Relaxed crystal structures

Tl2Cu2SnTe4 (Ibam), relaxed in r2SCAN+rVV10:
{"group": "Ibam", "cell": {"a": 5.347, "b": 13.141, "c": 15.163}, "sites": [["Tl", "8j", 0.2654, 0.396, 0], ["Cu", "8g", 0, 0.254, 0.25], ["Sn", "4a", 0, 0, 0.25], ["Te", "16k", 0.2543, 0.1347, 0.1389]]}

Cu2HgSnSe3S (Cm), relaxed in r2SCAN+rVV10:
{"group": "Cm", "cell": {"a": 8.141, "b": 8.159, "c": 6.944, "beta": 125.63}, "sites": [["Cu", "4b", 0, 0.2355, 0], ["Hg", "2a", 0.4893, 0, 0.4809], ["Sn", "2a", 0.9988, 0, 0.4839], ["Se", "2a", 0.6101, 0, 0.1976], ["Se", "4b", 0.1372, 0.2436, 0.772], ["S", "2a", 0.0982, 0, 0.21]]}

ZnIn2SnP4 (I-4), relaxed in r2SCAN+rVV10:
{"group": "I-4", "cell": {"a": 5.765, "c": 11.492}, "sites": [["In", "2a", 0, 0, 0], ["In", "2c", 0, 0.5, 0.25], ["Zn", "2d", 0, 0.5, 0.75], ["Sn", "2b", 0, 0, 0.5], ["P", "8g", 0.2656, 0.2397, 0.1306]]}
